Relaxed surfaces of LiZnAsO4 (I-4)

Miller indices refer to the conventional cell with roughly a = 4.8 Å, c = 7.5 Å. A slab's termination, or an adsorbate's site, needn't be the most stable one. Unless it was free, the lattice is the bulk crystal's, which may come from another functional.

A (101) slab (4 As, 4 Li, 16 O and 4 Zn atoms), relaxed in r2SCAN+rVV10 with the first 12 atoms held:
28
Lattice="4.7654 0 0 -2.3827 4.5498 0 0 0 28.9232" pbc="T T F"
Li 2.383 2.054 11.421
O 3.369 0.49 12.11
As 0 3.705 12.436
O 0.976 2.366 12.77
Zn 0 0.807 13.451
O -0.986 4.017 13.774
O 3.789 0.903 15.149
Li 0 4.109 15.481
O 0.986 2.544 16.17
As 0 1.21 16.496
O -1.406 4.42 16.83
Zn 2.383 2.861 17.511
O 1.082 1.409 7.167
Li 2.317 4.522 7.465
O 3.208 2.94 8.101
As 2.186 1.609 8.377
O 3.178 0.251 8.651
Zn -0.096 3.193 9.341
O 1.341 1.959 9.83
O -1.004 3.403 11.131
O 3.799 1.536 17.872
O 1.449 2.957 19.267
Li 0.04 1.625 19.489
O 0.932 0.087 20.373
As 2.393 3.226 20.64
O 3.445 1.936 20.947
Zn 2.572 0.261 21.256
O 1.344 3.489 21.936

A (100) slab (5 As, 5 Li, 20 O and 5 Zn atoms), relaxed in r2SCAN+rVV10:
35
Lattice="4.7654 0 0 0 7.7521 0 0 0 25.5632" pbc="T T F"
O 3.597 4.933 7.031
O 1 6.79 7.049
As 4.698 5.791 7.885
Li 2.44 3.936 8.044
Zn 2.211 7.348 8.351
O 0.936 4.817 8.898
O 3.873 6.829 9.012
O 1.401 0.991 9.439
O 3.374 2.908 9.416
Li 4.756 0.037 10.424
As 2.387 1.966 10.409
Zn 0.01 3.934 10.353
O 3.354 0.997 11.402
O 1.397 2.95 11.361
O 3.793 4.858 11.785
O 0.989 6.785 11.806
Zn 2.383 0.007 12.782
Li 2.383 3.894 12.782
As 0 5.816 12.782
O 0.972 4.858 13.778
O 3.776 6.785 13.757
O 1.411 0.997 14.162
O 3.368 2.95 14.202
Li 0.01 0.037 15.139
As 2.378 1.966 15.154
Zn 4.755 3.934 15.21
O 3.364 0.991 16.125
O 1.392 2.908 16.147
O 0.893 6.829 16.551
O 3.829 4.817 16.665
Zn 2.554 7.348 17.212
Li 2.325 3.936 17.519
As 0.068 5.791 17.678
O 1.168 4.933 18.533
O 3.766 6.79 18.514

A (301) slab (7 As, 7 Li, 28 O and 7 Zn atoms), relaxed in r2SCAN+rVV10 with the first 19 atoms held:
49
Lattice="4.7654 0 0 -2.3827 11.8698 0 0 0 25.7074" pbc="T T F"
O 1.396 2.649 10.897
Li 0 7.594 10.913
As 2.383 9.493 11.302
O 3.789 4.469 11.698
Zn 0 11.391 11.691
O 0.986 6.36 12.096
O -1.406 8.348 12.075
Li 2.383 3.319 12.47
O 1.396 10.244 12.453
As 0 5.217 12.859
Zn 2.383 7.116 13.248
O 1.406 0.193 13.254
O 0.976 4.073 13.631
O 3.369 2.085 13.652
O -0.986 5.968 14.009
Li 2.383 10.913 14.026
As 2.383 0.942 14.415
Zn 0 2.841 14.804
O 1.406 7.788 14.811
O 3.5 5.503 7.089
O 0.92 7.288 7.453
Li 2.376 4.236 7.821
As -0.129 6.128 8.087
O 1.257 1.186 8.581
Zn 2.176 7.543 8.792
O 0.877 4.977 8.872
O 3.316 3.014 8.979
Li 0.043 0.09 9.415
O -0.937 6.949 9.398
As 2.291 1.856 9.672
Zn -0.025 3.726 10.087
O 1.395 8.739 10.164
O 3.294 0.7 10.454
O -1.408 10.64 10.554
O 0.996 11.675 15.205
O -1.506 9.708 15.317
O 1.398 1.659 15.582
Li 0.011 6.585 15.555
As 2.343 8.464 16.048
Zn 0.154 10.18 16.017
O 3.865 3.409 16.445
O 0.91 5.42 16.795
O -1.392 7.341 16.752
Li 2.351 2.414 17.09
O 1.276 9.172 17.14
As 0.089 4.145 17.648
Zn 2.564 5.76 17.579
O 1.198 3.138 18.309
O -0.98 4.921 18.696

A (110) slab (8 As, 8 Li, 32 O and 8 Zn atoms), relaxed in r2SCAN+rVV10:
56
Lattice="6.7392 0 0 0 7.7521 0 0 0 27.5385" pbc="T T F"
O 4.994 6.806 7.222
O 1.664 2.979 7.28
Li 4.893 0.818 7.955
Zn 1.608 4.657 8.302
As 1.705 1.939 8.599
As 5.046 5.87 8.561
O 0.287 1.027 8.784
O 3.095 1.037 8.793
O 3.614 4.89 8.778
O 6.44 4.886 8.757
O 1.685 3.137 9.898
O 5.046 6.858 9.97
Li 3.322 7.671 10.345
Zn 3.473 3.772 10.42
Li 6.648 3.802 10.399
Zn 0.047 7.652 10.354
O 1.667 6.56 10.622
O 5.072 2.742 10.687
O 3.662 0.842 12.088
O 6.462 0.825 12.078
As 5.068 1.778 12.082
O 0.29 4.701 12.11
O 3.084 4.712 12.103
As 1.683 5.655 12.063
O 1.684 6.672 13.412
O 5.067 2.76 13.459
Zn 0 3.726 13.786
Li 3.374 3.721 13.782
Zn 3.37 7.602 13.753
Li 6.735 7.597 13.757
O 1.685 2.796 14.127
O 5.041 6.637 14.079
O 0.285 0.836 15.436
O 3.08 0.825 15.429
As 1.687 1.779 15.476
O 3.647 4.701 15.461
O 6.447 4.718 15.451
As 5.04 5.654 15.456
O 1.703 2.684 16.917
O 5.037 6.618 16.851
Zn 6.636 7.648 17.119
Li 3.46 7.678 17.139
Li 0.047 3.795 17.194
Zn 3.322 3.775 17.184
O 5.063 2.982 17.568
O 1.685 7.013 17.641
O 0.274 4.913 18.746
O 3.668 1.01 18.782
O 6.495 1.014 18.76
O 3.082 4.903 18.754
As 1.665 5.815 18.939
As 5.063 1.994 18.977
Zn 1.762 0.781 19.236
Li 5.216 4.694 19.584
O 5.115 2.93 20.316
O 1.706 6.856 20.259
